Relaxed structures: R-3m NaScO2(0001) on Fd-3m Si(100)

10 cells of NaScO2(0001) on 6 of Si(100), with [1-540] along [01-3]; the film is strained by +3.3% and −0.6% in the plane and −0.5% along its normal. The learned potential PET-MAD placed the film on the substrate, for up to three pairs of terminations. DFT then relaxed up to 6 Å on each side of the interface, with the rest of the substrate held and the rest of the film rigid, and the same atoms of each slab alone.

The interface (12 H, 40 Na, 80 O, 40 Sc and 102 Si atoms), relaxed in r2SCAN+rVV10:
274
Lattice="3.8403 7.6806 0 -7.6806 7.6806 0 0 0 60.48" pbc="T T F"
H -1.918 5.5 7.113
H 1.923 5.5 7.113
H -5.758 9.34 7.113
H -1.918 9.34 7.113
H 1.923 9.34 7.113
H -1.918 13.18 7.113
H -1.926 3.691 8.263
H -5.766 7.531 8.263
H -1.926 7.531 8.263
H 1.915 7.531 8.263
H -5.766 11.371 8.263
H -1.926 11.371 8.263
Si -1.92 2.223 8.486
Si -5.761 6.063 8.486
Si -1.92 6.063 8.486
Si 1.92 6.063 8.486
Si -5.761 9.904 8.486
Si -1.92 9.904 8.486
Si -0.001 1.896 9.778
Si -3.842 5.736 9.778
Si -0.001 5.736 9.778
Si -3.842 9.576 9.778
Si -0.001 9.576 9.778
Si -3.842 13.416 9.778
Si 0 3.818 11.134
Si -3.84 7.658 11.134
Si 0 7.658 11.134
Si -3.84 11.499 11.134
Si 0 11.499 11.134
Si -3.84 15.339 11.134
Si -1.921 3.842 12.49
Si 1.92 3.842 12.49
Si -5.761 7.683 12.49
Si -1.921 7.683 12.49
Si 1.92 7.683 12.49
Si -1.921 11.523 12.49
Si -1.92 1.92 13.845
Si -5.76 5.76 13.845
Si -1.92 5.76 13.845
Si 1.92 5.76 13.845
Si -5.76 9.601 13.845
Si -1.92 9.601 13.845
Si 0 1.92 15.203
Si -3.84 5.76 15.203
Si 0 5.76 15.203
Si -3.84 9.601 15.203
Si 0 9.601 15.203
Si -3.84 13.441 15.203
Si 0 0 16.56
Si -3.84 3.84 16.56
Si 0 3.84 16.56
Si -3.84 7.681 16.56
Si 0 7.681 16.56
Si -3.84 11.521 16.56
Si -1.92 3.84 17.918
Si 1.92 3.84 17.918
Si -5.76 7.681 17.918
Si -1.92 7.681 17.918
Si 1.92 7.681 17.918
Si -1.92 11.521 17.918
Si -1.92 1.92 19.276
Si -5.76 5.76 19.276
Si -1.92 5.76 19.276
Si 1.92 5.76 19.276
Si -5.76 9.601 19.276
Si -1.92 9.601 19.276
Si 0 1.92 20.634
Si -3.84 5.76 20.634
Si 0 5.76 20.634
Si -3.84 9.601 20.634
Si 0 9.601 20.634
Si -3.84 13.441 20.634
Si 0 0 21.991
Si -3.84 3.84 21.991
Si 0 3.84 21.991
Si -3.84 7.681 21.991
Si 0 7.681 21.991
Si -3.84 11.521 21.991
Si -1.92 3.84 23.349
Si 1.92 3.84 23.349
Si -5.76 7.681 23.349
Si -1.92 7.681 23.349
Si 1.92 7.681 23.349
Si -1.92 11.521 23.349
Si -1.92 1.92 24.707
Si -5.76 5.76 24.707
Si -1.92 5.76 24.707
Si 1.92 5.76 24.707
Si -5.76 9.601 24.707
Si -1.92 9.601 24.707
Si -3.836 5.82 26.034
Si -0.005 9.534 26.048
Si -3.832 9.687 26.042
Si -0.008 1.898 26.116
Si 0.003 5.689 26.058
Si -3.836 13.449 26.103
Si -0.029 11.523 27.279
Si -0.022 7.572 27.427
Si -3.836 7.782 27.359
Si -0.016 3.815 27.513
Si -7.664 7.671 27.522
Si -3.806 11.548 27.493
Si -2.025 3.824 28.788
Si -5.65 7.703 28.819
Si -1.945 7.713 28.767
Si -1.809 11.551 28.77
Si 1.91 7.52 28.889
Si -5.711 11.514 28.881
Si 0.903 9.507 29.574
Si -2.938 5.784 29.665
Si -6.494 9.579 29.921
Si 1.015 5.668 30.01
Si -1.361 9.605 30.044
Si -5.207 5.768 30.134
Na -0.166 1.81 32.527
Na -0.846 4.892 32.481
Na -1.64 7.971 32.512
Na -2.379 11.07 32.499
Na -3.16 14.136 32.508
O -2.168 6.185 33.843
O -1.411 3.117 33.853
O 0.808 5.378 33.945
O 3.202 7.718 33.867
O -2.94 9.261 33.869
O -6.116 9.983 33.944
O -3.704 12.335 33.857
O -5.342 6.917 33.968
O 0.038 8.449 33.961
O -0.732 11.524 33.969
Sc -2.772 4.369 34.873
Sc 2.607 5.905 34.88
Sc -3.541 7.444 34.882
Sc 1.83 8.975 34.892
Sc -4.309 10.515 34.873
Sc 0.339 3.614 35.014
Sc -0.424 6.686 35.016
Sc -6.574 8.225 35.024
Sc -1.196 9.758 35.019
Sc -1.962 12.831 35.025
O -3.992 5.669 36.042
O 1.378 7.198 36.044
O -4.767 8.741 36.041
O 0.613 10.273 36.045
O -5.536 11.808 36.036
O -0.203 1.818 36.082
O -0.968 4.888 36.076
O -1.739 7.954 36.081
O -2.509 11.032 36.085
O -3.275 14.103 36.087
Na -1.472 3.097 37.612
Na 0.862 5.402 37.632
Na -2.239 6.165 37.611
Na -5.28 6.94 37.635
Na 3.135 7.703 37.615
Na 0.093 8.474 37.636
Na -3.009 9.239 37.612
Na -6.05 10.014 37.633
Na -0.671 11.547 37.634
Na -3.779 12.31 37.613
O 0.342 3.603 39.205
O -2.73 4.371 39.205
O 2.647 5.907 39.205
O -0.426 6.675 39.205
O -3.498 7.443 39.205
O -6.57 8.211 39.205
O 1.878 8.979 39.205
O -1.194 9.748 39.205
O -4.266 10.516 39.205
O -1.962 12.82 39.205
Sc -0.171 1.813 40.303
Sc -0.939 4.885 40.303
Sc -4.012 5.653 40.303
Sc 1.365 7.189 40.303
Sc -1.708 7.957 40.303
Sc -4.78 8.725 40.303
Sc 0.597 10.262 40.303
Sc -2.476 11.03 40.303
Sc -5.548 11.798 40.303
Sc -3.244 14.102 40.303
O -1.453 3.095 41.402
O 0.851 5.399 41.402
O -2.221 6.167 41.402
O -5.293 6.935 41.402
O 3.155 7.703 41.402
O 0.083 8.471 41.402
O -2.989 9.239 41.402
O -6.061 10.007 41.402
O -0.685 11.543 41.402
O -3.757 12.312 41.402
Na 0.34 3.605 42.968
Na -2.732 4.373 42.968
Na 2.644 5.909 42.968
Na -0.428 6.677 42.968
Na -3.5 7.445 42.968
Na -6.572 8.213 42.968
Na 1.876 8.981 42.968
Na -1.196 9.749 42.968
Na -4.268 10.518 42.968
Na -1.964 12.822 42.968
O -0.17 1.811 44.534
O -0.938 4.883 44.534
O -4.01 5.651 44.534
O 1.366 7.187 44.534
O -1.706 7.955 44.534
O -4.778 8.723 44.534
O 0.598 10.259 44.534
O -2.474 11.028 44.534
O -5.546 11.796 44.534
O -3.242 14.1 44.534
Sc -1.452 3.093 45.632
Sc 0.853 5.397 45.632
Sc -2.22 6.165 45.632
Sc -5.292 6.933 45.632
Sc 3.157 7.701 45.632
Sc 0.085 8.469 45.632
Sc -2.988 9.237 45.632
Sc -6.06 10.005 45.632
Sc -0.683 11.542 45.632
Sc -3.756 12.31 45.632
O 0.339 3.607 46.731
O -2.733 4.375 46.731
O 2.643 5.911 46.731
O -0.429 6.679 46.731
O -3.501 7.447 46.731
O -6.574 8.215 46.731
O 1.875 8.983 46.731
O -1.197 9.751 46.731
O -4.269 10.519 46.731
O -1.965 12.823 46.731
Na -0.155 1.808 48.318
Na -0.923 4.88 48.318
Na -4.02 5.645 48.291
Na 1.356 7.181 48.291
Na -1.691 7.952 48.318
Na -4.788 8.718 48.291
Na 0.588 10.254 48.291
Na -2.459 11.024 48.318
Na -5.556 11.79 48.291
Na -3.227 14.097 48.318
O -1.421 3.086 49.837
O -2.189 6.159 49.837
O 3.188 7.695 49.837
O -2.957 9.231 49.837
O -3.725 12.303 49.837
O 0.838 5.382 49.864
O -5.306 6.918 49.864
O 0.07 8.454 49.864
O -6.074 9.99 49.864
O -0.698 11.526 49.864
Sc -2.742 4.358 50.88
Sc 2.634 5.894 50.88
Sc -3.51 7.43 50.88
Sc 1.866 8.966 50.88
Sc -4.278 10.502 50.88
Sc 0.379 3.607 51.018
Sc -0.389 6.679 51.018
Sc -6.534 8.215 51.018
Sc -1.157 9.751 51.018
Sc -1.925 12.823 51.018
O -3.971 5.664 51.959
O 1.405 7.201 51.959
O -4.739 8.737 51.959
O 0.637 10.273 51.959
O -5.508 11.809 51.959
O -0.216 1.786 52.062
O -0.985 4.858 52.062
O -1.753 7.93 52.062
O -2.521 11.002 52.062
O -3.289 14.075 52.062
Na -1.526 3.075 53.348
Na -2.294 6.148 53.348
Na 3.083 7.684 53.348
Na -3.062 9.22 53.348
Na -3.83 12.292 53.348

The strained slab of R-3m NaScO2(0001) alone (40 Na, 80 O and 40 Sc atoms), relaxed in r2SCAN+rVV10:
160
Lattice="3.8403 7.6806 0 -7.6806 7.6806 0 0 0 34.56" pbc="T T F"
Na -0.085 1.811 6.91
Na -0.852 4.883 6.91
Na -1.621 7.956 6.91
Na -2.389 11.028 6.91
Na -3.157 14.1 6.91
O -1.393 3.104 8.145
O -2.161 6.176 8.145
O 3.215 7.712 8.145
O -2.929 9.248 8.145
O -3.698 12.321 8.145
O 0.821 5.369 8.255
O -5.324 6.905 8.255
O 0.053 8.441 8.255
O -6.092 9.977 8.255
O -0.715 11.514 8.255
Sc -2.764 4.352 9.203
Sc 2.612 5.888 9.203
Sc -3.533 7.424 9.203
Sc 1.844 8.96 9.203
Sc -4.301 10.496 9.203
Sc 0.361 3.602 9.351
Sc -0.407 6.674 9.351
Sc -6.552 8.21 9.351
Sc -1.175 9.746 9.351
Sc -1.944 12.819 9.351
O -0.192 1.802 10.387
O -0.96 4.874 10.387
O -3.983 5.653 10.351
O 1.393 7.189 10.351
O -1.728 7.946 10.387
O -4.751 8.726 10.351
O 0.625 10.262 10.351
O -2.496 11.018 10.387
O -5.519 11.798 10.351
O -3.265 14.09 10.387
Na -1.458 3.079 11.93
Na -2.226 6.152 11.93
Na 3.15 7.688 11.93
Na -2.994 9.224 11.93
Na -3.762 12.296 11.93
Na 0.876 5.387 11.959
Na -5.269 6.923 11.959
Na 0.107 8.459 11.959
Na -6.037 9.995 11.959
Na -0.659 11.531 11.959
O 0.355 3.588 13.519
O -2.717 4.356 13.519
O 2.659 5.892 13.519
O -0.413 6.66 13.519
O -3.485 7.428 13.519
O -6.557 8.196 13.519
O 1.892 8.964 13.519
O -1.181 9.732 13.519
O -4.253 10.5 13.519
O -1.949 12.804 13.519
Sc -0.158 1.797 14.618
Sc -0.926 4.87 14.618
Sc -3.999 5.638 14.618
Sc 1.378 7.174 14.618
Sc -1.695 7.942 14.618
Sc -4.767 8.71 14.618
Sc 0.61 10.246 14.618
Sc -2.463 11.014 14.618
Sc -5.535 11.782 14.618
Sc -3.231 14.086 14.618
O -1.44 3.079 15.716
O 0.864 5.384 15.716
O -2.208 6.152 15.716
O -5.28 6.92 15.716
O 3.168 7.688 15.716
O 0.096 8.456 15.716
O -2.976 9.224 15.716
O -6.048 9.992 15.716
O -0.672 11.528 15.716
O -3.744 12.296 15.716
Na 0.353 3.59 17.283
Na -2.719 4.358 17.283
Na 2.658 5.894 17.283
Na -0.415 6.662 17.283
Na -3.487 7.43 17.283
Na -6.559 8.198 17.283
Na 1.889 8.966 17.283
Na -1.183 9.734 17.283
Na -4.255 10.502 17.283
Na -1.951 12.806 17.283
O -0.157 1.796 18.848
O -0.925 4.868 18.848
O -3.997 5.636 18.848
O 1.379 7.172 18.848
O -1.693 7.94 18.848
O -4.765 8.708 18.848
O 0.611 10.244 18.848
O -2.461 11.012 18.848
O -5.533 11.78 18.848
O -3.229 14.084 18.848
Sc -1.439 3.078 19.947
Sc 0.866 5.382 19.947
Sc -2.207 6.15 19.947
Sc -5.279 6.918 19.947
Sc 3.17 7.686 19.947
Sc 0.098 8.454 19.947
Sc -2.975 9.222 19.947
Sc -6.047 9.99 19.947
Sc -0.67 11.526 19.947
Sc -3.743 12.294 19.947
O 0.352 3.591 21.046
O -2.72 4.359 21.046
O 2.656 5.896 21.046
O -0.416 6.664 21.046
O -3.488 7.432 21.046
O -6.561 8.2 21.046
O 1.888 8.968 21.046
O -1.184 9.736 21.046
O -4.256 10.504 21.046
O -1.952 12.808 21.046
Na -0.142 1.792 22.633
Na -0.91 4.865 22.633
Na -4.007 5.63 22.605
Na 1.369 7.166 22.605
Na -1.678 7.937 22.633
Na -4.775 8.702 22.605
Na 0.601 10.238 22.605
Na -2.446 11.009 22.633
Na -5.543 11.774 22.605
Na -3.214 14.081 22.633
O -1.408 3.071 24.152
O 0.851 5.366 24.178
O -2.176 6.143 24.152
O -5.293 6.902 24.178
O 3.2 7.679 24.152
O 0.083 8.439 24.178
O -2.944 9.216 24.152
O -6.061 9.975 24.178
O -0.685 11.511 24.178
O -3.712 12.288 24.152
Sc -2.729 4.342 25.194
Sc 2.647 5.879 25.194
Sc -3.497 7.415 25.194
Sc 1.879 8.951 25.194
Sc -4.265 10.487 25.194
Sc 0.392 3.591 25.333
Sc -0.376 6.664 25.333
Sc -6.521 8.2 25.333
Sc -1.144 9.736 25.333
Sc -1.912 12.808 25.333
O -3.958 5.649 26.273
O 1.418 7.185 26.273
O -4.727 8.721 26.273
O 0.65 10.257 26.273
O -5.495 11.793 26.273
O -0.203 1.77 26.377
O -0.972 4.842 26.377
O -1.74 7.915 26.377
O -2.508 10.987 26.377
O -3.276 14.059 26.377
Na -1.513 3.06 27.663
Na -2.28 6.132 27.663
Na 3.096 7.668 27.663
Na -3.049 9.204 27.663
Na -3.817 12.277 27.663
